Relaxed structures: NbB2 on GaAs(110)

The contact is strained to fit the semiconductor's face, in one or more orientations, and the learned potential PET-MAD chose the terminations. DFT then relaxed each cell, with the semiconductor's middle held.

A periodic cell with two interfaces (As53B90Ga52Nb54), relaxed in r2SCAN:
249
Lattice="8.0194 5.6706 0 -8.0194 5.6706 0 -1.3572 1.9145 41.7528" pbc="T T T"
Ga -2.005 2.835 0
Ga 2.005 2.835 0
As -4.01 4.253 0
As 0 4.253 0
As 4.01 4.253 0
Ga -2.005 8.506 0
Ga 2.005 8.506 0
As 0 9.924 0
Ga -4.01 5.671 2.005
Ga 0 5.671 2.005
Ga 4.01 5.671 2.005
As -6.015 7.088 2.005
As -2.005 7.088 2.005
As 2.005 7.088 2.005
As 6.015 7.088 2.005
Ga 0 11.341 2.005
Ga -2.005 2.835 4.01
Ga 2.005 2.835 4.01
As -4.01 4.253 4.01
As 0 4.253 4.01
As 4.01 4.253 4.01
Ga -2.005 8.506 4.01
Ga 2.005 8.506 4.01
As 0 9.924 4.01
Ga -4.01 5.671 6.015
Ga 0 5.671 6.015
Ga 4.01 5.671 6.015
As -6.015 7.088 6.015
As -2.005 7.088 6.015
As 2.005 7.088 6.015
As 6.015 7.088 6.015
Ga 0 11.341 6.015
Ga 2.03 8.574 7.948
Ga -1.96 2.839 8.029
Ga 2.016 2.819 8.03
As -3.962 4.248 8.023
As 0.016 4.27 8.031
Ga -2.068 8.508 8.032
As -0.019 9.863 7.962
As 3.98 4.284 8.058
Ga -0.038 5.832 9.945
As 1.977 7.238 9.949
Ga 3.934 5.765 10.043
As -5.943 6.974 9.956
As 6.088 6.98 9.988
Ga 0.08 11.22 9.961
Ga -3.906 5.542 10.116
As -2.073 7.173 10.083
Ga 1.595 2.574 11.977
As 0.197 4.563 11.968
Ga -1.298 1.903 12.248
Ga 1.67 7.815 12.318
As -3.568 4.378 12.401
As 0.213 10.493 12.407
As 3.701 5.319 12.487
As -2.496 8.181 12.457
Nb -1.272 3.844 14.095
Nb -5.657 4.419 14.144
Nb 1.455 5.676 14.088
Nb 4.115 7.593 14.105
Nb -0.346 8.259 14.111
Nb -4.74 8.853 14.109
Nb -2.117 10.68 14.089
Nb -3.01 6.295 14.179
Nb -7.449 6.894 14.157
B 1.014 3.474 14.942
B -1.677 1.582 14.956
B -3.458 4.088 15.035
B 3.676 5.377 15.023
B -0.787 6.015 14.958
B -5.224 6.623 14.959
B 1.909 7.896 14.982
B -2.551 8.524 15.006
B 0.115 10.395 15.029
B 0.117 4.737 15.828
B -6.112 7.893 15.838
B -0.79 11.664 15.848
B -2.566 2.824 15.861
B -4.348 5.361 15.881
B 2.795 6.637 15.864
B -1.667 7.257 15.871
B 1.017 9.145 15.873
B -3.447 9.786 15.87
Nb -0.333 2.53 16.782
Nb 2.338 4.421 16.804
Nb -2.105 5.048 16.816
Nb -6.554 5.683 16.818
Nb 5.025 6.314 16.804
Nb 0.56 6.947 16.78
Nb -3.902 7.572 16.815
Nb 3.229 8.817 16.821
Nb -1.23 9.462 16.824
B -2.558 2.841 17.698
B 0.12 4.732 17.683
B -4.342 5.365 17.701
B 2.787 6.625 17.699
B -1.661 7.256 17.696
B -6.121 7.89 17.691
B 1.01 9.147 17.7
B -3.446 9.776 17.696
B -0.781 11.667 17.692
B 1.002 3.475 18.582
B -3.446 4.102 18.591
B 3.683 5.368 18.591
B -0.767 5.996 18.589
B -5.229 6.628 18.598
B 6.356 7.258 18.594
B 1.896 7.883 18.597
B -2.561 8.516 18.594
B 0.12 10.408 18.59
Nb -1.218 3.79 19.507
Nb 1.454 5.677 19.507
Nb -2.996 6.306 19.507
Nb -7.459 6.943 19.506
Nb 4.126 7.568 19.51
Nb -0.328 8.196 19.51
Nb -4.785 8.833 19.507
Nb 2.347 10.088 19.515
Nb -2.116 10.718 19.512
B 1.009 3.473 20.398
B -3.447 4.106 20.404
B 3.684 5.363 20.401
B -0.775 5.992 20.4
B -5.228 6.626 20.401
B 6.356 7.254 20.398
B 1.898 7.885 20.401
B -2.56 8.511 20.4
B 0.121 10.409 20.4
B -2.553 2.85 21.305
B 0.116 4.733 21.303
B -4.338 5.363 21.31
B 2.792 6.623 21.305
B -1.665 7.253 21.305
B -6.122 7.885 21.305
B 1.01 9.148 21.304
B -3.446 9.774 21.305
B -0.771 11.664 21.304
Nb -0.33 2.52 22.198
Nb 2.352 4.42 22.195
Nb -2.115 5.051 22.2
Nb -6.564 5.684 22.199
Nb 5.022 6.313 22.194
Nb 0.567 6.941 22.192
Nb -3.895 7.569 22.198
Nb 3.232 8.827 22.198
Nb -1.215 9.459 22.197
B -2.553 2.849 23.112
B 0.113 4.733 23.106
B -4.342 5.361 23.121
B 2.792 6.625 23.112
B -1.664 7.257 23.114
B -6.112 7.887 23.115
B 1.014 9.15 23.112
B -3.448 9.773 23.108
B -0.772 11.663 23.113
B 1.011 3.474 24.003
B -3.451 4.105 24.019
B 3.683 5.362 24.007
B -0.771 5.994 24.005
B -5.228 6.622 24.023
B 6.354 7.255 24.009
B 1.897 7.886 24.007
B -2.557 8.515 24.008
B 0.117 10.403 24.01
Nb -1.224 3.789 24.893
Nb 1.445 5.683 24.882
Nb -3.004 6.31 24.903
Nb -7.447 6.932 24.887
Nb 4.142 7.567 24.887
Nb -0.321 8.206 24.891
Nb -4.783 8.828 24.908
Nb 2.346 10.089 24.922
Nb -2.117 10.711 24.891
B 1.013 3.482 25.828
B 3.684 5.355 25.836
B -0.766 6.004 25.829
B 6.351 7.246 25.834
B 1.891 7.885 25.833
B -2.544 8.532 25.84
B 0.106 10.386 25.844
B -3.451 4.098 25.869
B -5.223 6.625 25.878
B -2.553 2.839 26.729
B 0.116 4.744 26.71
B 2.792 6.617 26.672
B -1.657 7.275 26.681
B -6.116 7.901 26.743
B 1.003 9.145 26.731
B -3.445 9.77 26.725
B -0.776 11.645 26.688
B -4.332 5.359 26.767
Nb -0.315 2.508 27.499
Nb 2.324 4.455 27.568
Nb -2.078 5.08 27.561
Nb -6.603 5.729 27.611
Nb 5.019 6.301 27.585
Nb 0.568 6.939 27.568
Nb -3.867 7.565 27.621
Nb 3.228 8.764 27.583
Nb -1.227 9.453 27.61
Ga -2.395 2.876 29.162
As 2.761 6.58 29.331
As -1.591 7.077 29.269
Ga 0.294 4.282 29.413
Ga 1.151 9.323 29.35
Ga -3.686 9.689 29.375
As -0.847 11.92 29.396
As -5.22 6.643 29.725
Ga -4.194 4.521 29.827
Ga -1.208 1.796 31.674
Ga -1.422 7.652 31.698
As 0.707 8.887 31.726
As -3.343 3.201 31.798
As 0.576 3.489 31.751
Ga 2.682 7.421 31.762
Ga -5.401 7.797 31.832
As -3.363 9.155 31.768
Ga -3.36 4.758 33.741
As -5.367 6.193 33.706
As -1.393 6.203 33.7
Ga 0.692 10.401 33.706
As -1.31 11.822 33.737
Ga 0.589 4.79 33.786
As 2.643 6.109 33.792
Ga -3.335 10.468 33.789
Ga -1.357 1.914 35.738
As -3.362 3.332 35.738
As 0.648 3.332 35.738
Ga -5.367 7.585 35.738
Ga -1.357 7.585 35.738
Ga 2.652 7.585 35.738
As -3.362 9.003 35.738
As 0.648 9.003 35.738
Ga -3.362 4.75 37.743
Ga 0.648 4.75 37.743
As -5.367 6.167 37.743
As -1.357 6.167 37.743
As 2.652 6.167 37.743
Ga -3.362 10.42 37.743
Ga 0.648 10.42 37.743
As -1.357 11.838 37.743
Ga -1.357 1.915 39.748
As -3.362 3.332 39.748
As 0.648 3.332 39.748
Ga -5.367 7.585 39.748
Ga -1.357 7.585 39.748
Ga 2.652 7.585 39.748
As -3.362 9.003 39.748
As 0.648 9.003 39.748

A periodic cell with two interfaces (As58B88Ga56Nb55), relaxed in r2SCAN:
257
Lattice="8.0194 0 0 0 11.3412 0 2.7245 0.2561 43.9626" pbc="T T T"
Ga 2.005 2.835 0
Ga 6.015 2.835 0
As 0 4.253 0
As 4.01 4.253 0
Ga 2.005 8.506 0
Ga 6.015 8.506 0
As 0 9.924 0
As 4.01 9.924 0
As 2.005 1.418 2.005
As 6.015 1.418 2.005
Ga 4.01 5.671 2.005
Ga 8.019 5.671 2.005
As 2.005 7.088 2.005
As 6.015 7.088 2.005
Ga 4.01 11.341 2.005
Ga 8.019 11.341 2.005
Ga 2.005 2.835 4.01
Ga 6.015 2.835 4.01
As 4.01 4.253 4.01
As 8.019 4.253 4.01
Ga 2.005 8.506 4.01
Ga 6.015 8.506 4.01
As 4.01 9.924 4.01
As 8.019 9.924 4.01
As 2.005 1.418 6.015
As 6.015 1.418 6.015
Ga 4.01 5.671 6.015
Ga 8.019 5.671 6.015
As 2.005 7.088 6.015
As 6.015 7.088 6.015
Ga 4.01 11.341 6.015
Ga 8.019 11.341 6.015
Ga 2.041 2.868 7.937
Ga 6.006 2.922 7.92
As 8.045 4.194 7.918
As 3.991 4.29 8.011
Ga 1.977 8.487 8.061
Ga 6.003 8.484 8.07
As 4.002 9.916 8.106
As 8.012 9.919 8.074
As 2.062 1.533 9.933
As 6.136 1.562 9.885
Ga 8.098 0.106 10.005
Ga 4.118 0.201 9.973
Ga 7.974 5.459 9.954
As 5.987 6.868 9.972
As 1.832 7.007 10.036
Ga 3.87 5.596 10.102
Ga 6.054 2.293 12.206
Ga 2.02 2.404 12.21
As 3.862 4.319 12.28
As 8.044 4.594 12.337
Ga 6.341 7.36 12.294
Ga 1.256 7.752 12.307
As 4.398 0.178 12.438
As 8.19 10.951 12.419
As 3.886 8.575 12.453
Nb 6.313 0.132 14.333
Nb 4.13 2.181 14.293
Nb 1.941 4.253 14.295
Nb 7.794 6.301 14.341
Nb 1.182 1.088 14.382
Nb 7.073 3.265 14.405
Nb 4.844 5.274 14.437
Nb 8.475 9.39 14.417
Nb 2.695 7.367 14.495
Nb 5.537 8.346 14.525
Nb 3.424 10.38 14.455
B 2.915 0.836 15.946
B 7.523 1.49 15.943
B 5.824 1.841 15.931
B 2.431 2.538 15.924
B 8.759 2.882 15.943
B 5.339 3.548 15.941
B 4.605 0.471 15.966
B 3.645 3.899 15.957
B 8.271 4.592 15.978
B 6.579 4.942 15.97
B 3.149 5.592 15.98
B 1.457 5.944 15.965
B 6.091 6.643 15.997
B 4.387 6.985 16.025
B 8.976 7.657 15.999
B 7.298 8.017 15.997
B 2.165 9.044 16.013
B 6.795 9.746 15.977
B 5.105 10.116 15.999
B 1.683 10.761 15.976
B 8.01 11.114 15.991
B 3.869 8.697 16.056
Nb 1.212 1.162 17.648
Nb 6.314 0.12 17.654
Nb 4.128 2.185 17.651
Nb 7.041 3.209 17.658
Nb 1.939 4.235 17.67
Nb 4.866 5.268 17.681
Nb 7.777 6.301 17.691
Nb 2.67 7.326 17.683
Nb 5.591 8.381 17.69
Nb 8.503 9.396 17.684
Nb 3.393 10.439 17.673
B 4.614 0.469 19.305
B 2.912 0.815 19.31
B 7.532 1.495 19.31
B 5.828 1.843 19.303
B 2.428 2.524 19.302
B 8.746 2.87 19.316
B 5.344 3.552 19.315
B 3.645 3.9 19.314
B 8.263 4.585 19.318
B 6.559 4.928 19.326
B 3.16 5.615 19.323
B 1.457 5.96 19.318
B 6.073 6.644 19.321
B 4.371 6.992 19.325
B 8.989 7.678 19.331
B 7.288 8.025 19.325
B 3.885 8.711 19.328
B 2.184 9.057 19.325
B 6.8 9.745 19.321
B 5.1 10.094 19.317
B 1.694 10.776 19.312
B 8.016 11.125 19.316
Nb 6.313 0.128 20.98
Nb 9.235 1.158 20.985
Nb 4.124 2.18 20.986
Nb 7.045 3.214 20.985
Nb 1.942 4.247 20.979
Nb 4.862 5.281 20.983
Nb 7.773 6.306 20.992
Nb 2.672 7.33 20.997
Nb 5.585 8.371 20.992
Nb 8.504 9.404 20.988
Nb 3.401 10.429 20.977
B 4.614 0.464 22.644
B 2.914 0.812 22.649
B 5.827 1.846 22.649
B 6.8 9.739 22.649
B 5.1 10.09 22.649
B 1.698 10.771 22.644
B 8.017 11.122 22.643
B 7.53 1.499 22.652
B 2.426 2.53 22.656
B 8.747 2.878 22.657
B 5.343 3.562 22.665
B 3.643 3.906 22.661
B 8.262 4.589 22.663
B 6.558 4.934 22.67
B 3.158 5.616 22.673
B 1.456 5.962 22.66
B 6.073 6.644 22.66
B 4.373 6.991 22.664
B 8.99 7.676 22.657
B 7.288 8.021 22.652
B 3.887 8.707 22.656
B 2.184 9.051 22.653
Nb 9.228 1.147 24.284
Nb 4.126 2.196 24.3
Nb 7.042 3.221 24.314
Nb 1.945 4.259 24.322
Nb 4.858 5.282 24.323
Nb 7.776 6.301 24.322
Nb 2.667 7.333 24.31
Nb 5.593 8.358 24.3
Nb 8.504 9.392 24.285
Nb 3.396 10.416 24.292
Nb 6.32 11.475 24.286
B 4.597 0.452 25.917
B 2.894 0.796 25.965
B 7.525 1.501 26.002
B 5.836 1.869 25.974
B 2.41 2.51 25.997
B 8.738 2.864 25.986
B 5.335 3.568 26.009
B 3.645 3.928 26.027
B 8.254 4.583 26.031
B 6.554 4.934 26.042
B 9.489 5.973 26.034
B 6.069 6.643 26.031
B 4.375 6.995 26.013
B 9 7.686 25.996
B 7.305 8.037 26.005
B 3.877 8.684 25.999
B 2.183 9.039 26.013
B 6.818 9.739 25.979
B 5.114 10.081 25.951
B 1.685 10.75 25.978
B 8.026 11.112 25.979
B 3.161 5.631 26.051
Nb 4.156 2.134 27.52
Nb 5.572 8.368 27.541
Nb 3.424 10.463 27.475
Nb 6.266 11.445 27.452
Nb 9.202 1.14 27.558
Nb 7.042 3.231 27.644
Nb 1.914 4.177 27.592
Nb 7.803 6.355 27.566
Nb 8.518 9.39 27.635
Nb 4.854 5.275 27.683
Nb 2.672 7.349 27.684
As 4.599 0.329 29.526
As 5.131 3.282 29.533
As 8.906 2.702 29.553
As 8.774 7.677 29.641
As 4.591 7.406 29.697
Ga 7.027 10.407 29.675
Ga 1.98 10.809 29.663
Ga 6.758 5.422 29.774
Ga 2.723 5.507 29.765
Ga 4.582 8.641 31.896
As 2.549 10.06 31.93
Ga 8.812 3.228 31.951
Ga 4.835 3.333 31.985
Ga 8.695 8.511 32.042
As 6.701 9.912 31.996
As 2.775 4.653 32.051
As 6.853 4.69 32.097
Ga 6.724 0.228 33.843
As 4.722 1.651 33.797
As 8.723 1.666 33.848
Ga 2.689 0.243 33.856
As 4.7 7.37 34.003
Ga 2.753 5.934 34.095
Ga 6.726 6.012 34.098
As 8.768 7.289 34.108
Ga 4.727 3.015 35.893
Ga 8.719 3.055 35.912
As 2.737 10.232 35.926
As 6.737 10.22 35.921
As 2.729 4.433 35.989
As 6.708 4.465 35.973
Ga 4.731 8.81 35.967
Ga 8.754 8.829 35.985
Ga 2.724 0.256 37.948
Ga 6.734 0.256 37.948
As 4.729 1.674 37.948
As 8.739 1.674 37.948
Ga 2.724 5.927 37.948
Ga 6.734 5.927 37.948
As 4.729 7.344 37.948
As 8.739 7.344 37.948
Ga 4.729 3.091 39.953
Ga 8.739 3.091 39.953
As 2.724 4.509 39.953
As 6.734 4.509 39.953
Ga 4.729 8.762 39.953
Ga 8.739 8.762 39.953
As 2.724 10.18 39.953
As 6.734 10.18 39.953
Ga 2.724 0.256 41.958
Ga 6.734 0.256 41.958
As 4.729 1.674 41.958
As 8.739 1.674 41.958
Ga 2.724 5.927 41.958
Ga 6.734 5.927 41.958
As 4.729 7.344 41.958
As 8.739 7.344 41.958

A periodic cell with two interfaces (As47B64Ga45Nb40), relaxed in r2SCAN:
196
Lattice="0 5.6706 0 -12.0291 0 0 -2.0033 0.4047 45.6011" pbc="T T T"
Ga -10.024 2.835 0
Ga -6.015 2.835 0
Ga -2.005 2.835 0
As -8.019 4.253 0
As -4.01 4.253 0
As 0 4.253 0
As -10.024 1.418 2.005
As -6.015 1.418 2.005
As -2.005 1.418 2.005
Ga -12.029 5.671 2.005
Ga -8.019 5.671 2.005
Ga -4.01 5.671 2.005
Ga -10.024 2.835 4.01
Ga -6.015 2.835 4.01
Ga -2.005 2.835 4.01
As -12.029 4.253 4.01
As -8.019 4.253 4.01
As -4.01 4.253 4.01
As -10.024 1.418 6.015
As -6.015 1.418 6.015
As -2.005 1.418 6.015
Ga -12.029 5.671 6.015
Ga -8.019 5.671 6.015
Ga -4.01 5.671 6.015
Ga -10.024 2.832 8.023
Ga -6.025 2.831 8.023
Ga -1.994 2.832 8.022
As -12.03 4.247 8.014
As -8.017 4.247 8.014
As -4.009 4.239 8.002
Ga -4.009 5.729 9.936
As -10.023 1.357 9.992
As -6.019 1.419 10.034
As -1.998 1.42 10.034
Ga -12.028 5.653 10.023
Ga -8.019 5.652 10.023
As -4.008 4.396 11.938
Ga -10.022 2.657 12.047
Ga -5.947 2.901 11.994
Ga -2.069 2.901 11.995
As -11.991 4.147 11.964
As -8.054 4.147 11.965
Ga -4.014 5.235 14.241
As -10.021 1.595 14.323
Ga -11.942 4.771 14.282
Ga -8.102 4.773 14.283
As -5.766 2.243 14.365
As -2.238 2.237 14.365
Nb -5.533 0.572 16.316
Nb -2.478 0.571 16.316
Nb -10.019 3.347 16.294
Nb -4.004 3.328 16.255
Nb -11.494 0.591 16.359
Nb -8.546 0.591 16.36
Nb -7.008 3.39 16.357
Nb -1.003 3.39 16.357
B -4.005 1.506 17.835
B -5.504 4.352 17.825
B -2.506 4.352 17.825
B -4.005 5.235 17.824
B -7.014 1.532 17.868
B -0.997 1.532 17.868
B -10.02 1.561 17.894
B -11.522 2.44 17.868
B -8.517 2.44 17.868
B -5.503 2.407 17.865
B -2.507 2.407 17.866
B -11.517 4.386 17.851
B -8.523 4.386 17.852
B -10.02 5.274 17.852
B -7.012 5.254 17.861
B -0.998 5.254 17.861
Nb -11.524 0.576 19.543
Nb -8.515 0.576 19.543
Nb -5.508 0.553 19.527
Nb -2.502 0.553 19.526
Nb -10.019 3.401 19.529
Nb -7.014 3.389 19.526
Nb -4.005 3.388 19.523
Nb -0.996 3.389 19.526
B -10.019 1.532 21.173
B -7.011 1.523 21.168
B -4.005 1.524 21.16
B -0.998 1.523 21.168
B -11.524 2.433 21.166
B -8.515 2.433 21.166
B -5.508 2.427 21.157
B -2.502 2.427 21.157
B -11.524 4.369 21.164
B -8.514 4.369 21.164
B -5.509 4.363 21.159
B -2.501 4.363 21.159
B -10.019 5.27 21.164
B -7.013 5.267 21.169
B -4.005 5.261 21.151
B -0.996 5.267 21.169
Nb -11.52 0.577 22.83
Nb -8.519 0.577 22.83
Nb -5.511 0.572 22.821
Nb -2.498 0.572 22.821
Nb -13.028 3.388 22.817
Nb -10.019 3.397 22.816
Nb -7.01 3.389 22.817
Nb -4.005 3.378 22.802
B -5.511 4.362 24.44
B -2.499 4.362 24.441
B -4.004 5.269 24.445
B -13.021 1.52 24.462
B -10.019 1.525 24.471
B -7.017 1.52 24.462
B -4.005 1.52 24.451
B -11.519 2.432 24.47
B -8.519 2.432 24.469
B -5.511 2.43 24.464
B -2.498 2.43 24.464
B -11.52 4.362 24.454
B -8.518 4.362 24.454
B -13.023 5.273 24.46
B -10.019 5.274 24.467
B -7.015 5.273 24.46
Nb -11.518 0.549 26.103
Nb -8.521 0.548 26.103
Nb -5.522 0.543 26.069
Nb -2.486 0.543 26.07
Nb -13.019 3.402 26.062
Nb -10.019 3.412 26.069
Nb -7.019 3.402 26.061
Nb -4.004 3.386 26.053
B -4.004 1.524 27.72
B -13.015 1.552 27.748
B -7.024 1.552 27.747
B -8.523 2.423 27.75
B -5.51 2.428 27.711
B -2.499 2.429 27.713
B -5.508 4.343 27.745
B -2.501 4.342 27.747
B -4.004 5.244 27.69
B -10.019 1.536 27.787
B -11.515 2.424 27.751
B -11.514 4.359 27.803
B -8.524 4.359 27.801
B -13.019 5.242 27.755
B -7.019 5.242 27.754
B -10.019 5.257 27.81
Nb -5.489 0.554 29.226
Nb -2.521 0.554 29.228
Nb -11.537 0.572 29.35
Nb -8.501 0.571 29.349
Nb -13.026 3.357 29.29
Nb -7.011 3.357 29.286
Nb -4.006 3.38 29.296
Nb -10.017 3.356 29.354
As -4.005 5.234 31.139
As -5.541 2.286 31.236
As -2.478 2.292 31.233
As -11.571 2.388 31.29
As -8.455 2.383 31.292
Ga -13.186 5.348 31.395
Ga -10.021 5.309 31.389
Ga -6.852 5.346 31.394
Ga -4.006 3.261 33.327
As -6.149 4.603 33.617
As -1.863 4.602 33.617
Ga -11.923 3.175 33.683
Ga -8.119 3.177 33.684
As -10.021 4.679 33.72
As -4.006 1.828 35.434
Ga -6.013 0.412 35.561
Ga -1.999 0.411 35.56
As -12.009 1.772 35.642
As -8.033 1.773 35.642
Ga -10.021 0.4 35.705
Ga -4.007 3.195 37.522
Ga -12.052 3.251 37.599
Ga -7.991 3.251 37.599
As -10.022 4.613 37.634
As -5.987 4.658 37.568
As -2.027 4.658 37.568
Ga -10.023 0.405 39.586
Ga -6.013 0.405 39.586
Ga -2.003 0.405 39.586
As -12.028 1.822 39.586
As -8.018 1.822 39.586
As -4.008 1.822 39.586
Ga -12.028 3.24 41.591
Ga -8.018 3.24 41.591
Ga -4.008 3.24 41.591
As -10.023 4.658 41.591
As -6.013 4.658 41.591
As -2.003 4.658 41.591
Ga -10.023 0.405 43.596
Ga -6.013 0.405 43.596
Ga -2.003 0.405 43.596
As -12.028 1.822 43.596
As -8.018 1.822 43.596
As -4.008 1.822 43.596
